Relaxed crystal structures

Y3NbO7 (C2221), relaxed in r2SCAN:
{"group": "C222_1", "cell": {"a": 7.514, "b": 10.486, "c": 7.428}, "sites": [["Y", "4a", 0.0353, 0, 0], ["Y", "8c", 0.2322, 0.2681, 0.759], ["Nb", "4a", 0.5024, 0, 0], ["O", "4b", 0, 0.1289, 0.25], ["O", "4b", 0, 0.5691, 0.25], ["O", "4b", 0, 0.8604, 0.25], ["O", "8c", 0.1787, 0.372, 0.0447], ["O", "8c", 0.2057, 0.3769, 0.4767]]}

SrTi2Nb2O6 (P4/mmm), relaxed in r2SCAN:
{"group": "P4/mmm", "cell": {"a": 4.078, "c": 8.073}, "sites": [["Sr", "1a", 0, 0, 0], ["Ti", "2h", 0.5, 0.5, 0.2366], ["Nb", "2e", 0, 0.5, 0.5], ["O", "1b", 0, 0, 0.5], ["O", "1c", 0.5, 0.5, 0], ["O", "4i", 0, 0.5, 0.2378]]}

CsAcNb2O7 (P4/mmm), relaxed in r2SCAN:
{"group": "P4/mmm", "cell": {"a": 3.925, "c": 11.438}, "sites": [["Cs", "1a", 0, 0, 0], ["Ac", "1b", 0, 0, 0.5], ["Nb", "2h", 0.5, 0.5, 0.2959], ["O", "1d", 0.5, 0.5, 0.5], ["O", "2h", 0.5, 0.5, 0.1414], ["O", "4i", 0, 0.5, 0.3312]]}

CsNdNb2O7 (Pmc21), relaxed in r2SCAN:
{"group": "Pmc2_1", "cell": {"a": 11.315, "b": 5.441, "c": 5.48}, "sites": [["Cs", "2a", 0, 0.2378, 0], ["Nd", "2b", 0.5, 0.2502, 0.0234], ["Nb", "4c", 0.2985, 0.249, 0.4875], ["O", "2b", 0.5, 0.1774, 0.4601], ["O", "4c", 0.1445, 0.2993, 0.4954], ["O", "4c", 0.3098, 0.0531, 0.1742], ["O", "4c", 0.3556, 0.4674, 0.7571]]}

CsNdNb2O7 (Pmc21), relaxed in HSEsol:
{"group": "Pmc2_1", "cell": {"a": 11.189, "b": 5.396, "c": 5.428}, "sites": [["Cs", "2a", 0, 0.2398, 0], ["Nd", "2b", 0.5, 0.2499, 0.0215], ["Nb", "4c", 0.2993, 0.2493, 0.4864], ["O", "2b", 0.5, 0.1797, 0.4612], ["O", "4c", 0.145, 0.2986, 0.4942], ["O", "4c", 0.3115, 0.0512, 0.1757], ["O", "4c", 0.3561, 0.4694, 0.7556]]}

BaTi2Nb2O6 (P4/mmm), relaxed in r2SCAN:
{"group": "P4/mmm", "cell": {"a": 4.104, "c": 8.198}, "sites": [["Ba", "1a", 0, 0, 0], ["Ti", "2h", 0.5, 0.5, 0.239], ["Nb", "2e", 0, 0.5, 0.5], ["O", "1b", 0, 0, 0.5], ["O", "1c", 0.5, 0.5, 0], ["O", "4i", 0, 0.5, 0.244]]}

BaTi2Nb2O6 (I4/mmm), relaxed in r2SCAN:
{"group": "I4/mmm", "cell": {"a": 5.815, "c": 16.401}, "sites": [["Ba", "4d", 0, 0.5, 0.25], ["Ti", "4e", 0, 0, 0.1256], ["Ti", "4e", 0, 0, 0.3647], ["Nb", "8h", 0.2431, 0.2431, 0], ["O", "4c", 0, 0.5, 0], ["O", "4e", 0, 0, 0.2507], ["O", "16m", 0.2533, 0.2533, 0.1277]]}

KSrNb2O6F (Immm), relaxed in r2SCAN:
{"group": "Immm", "cell": {"a": 3.861, "b": 7.682, "c": 22.413}, "sites": [["K", "4i", 0, 0, 0.2351], ["Sr", "2a", 0, 0, 0], ["Sr", "2d", 0.5, 0, 0.5], ["Nb", "8l", 0, 0.2529, 0.3929], ["O", "4i", 0, 0, 0.4091], ["O", "4j", 0.5, 0, 0.0794], ["O", "8l", 0, 0.248, 0.0847], ["O", "8l", 0, 0.2743, 0.3146], ["F", "4h", 0, 0.2321, 0.5]]}

KSrNb2O6F (Imma), relaxed in r2SCAN:
{"group": "Imma", "cell": {"a": 7.599, "b": 7.48, "c": 10.661}, "sites": [["Nb", "4a", 0, 0, 0], ["Nb", "4c", 0.25, 0.25, 0.25], ["K", "4b", 0, 0, 0.5], ["Sr", "4d", 0.25, 0.25, 0.75], ["F", "4e", 0, 0.25, 0.6359], ["O", "4e", 0, 0.25, 0.3073], ["O", "4e", 0, 0.25, 0.9338], ["O", "16j", 0.1843, 0.0595, 0.1265]]}

KSrNb2O6F (Ima2), relaxed in r2SCAN:
{"group": "Ima2", "cell": {"a": 7.467, "b": 10.665, "c": 7.707}, "sites": [["Nb", "4a", 0, 0, 0.002], ["Nb", "4b", 0.25, 0.2562, 0.2608], ["K", "4a", 0, 0, 0.4872], ["Sr", "4b", 0.25, 0.7432, 0.2332], ["F", "4b", 0.25, 0.6383, -0.0235], ["O", "4b", 0.25, 0.3101, 0.9822], ["O", "4b", 0.25, 0.9348, 0.9836], ["O", "8c", 0.0596, 0.1264, 0.1674], ["O", "8c", 0.0582, 0.1273, 0.8]]}
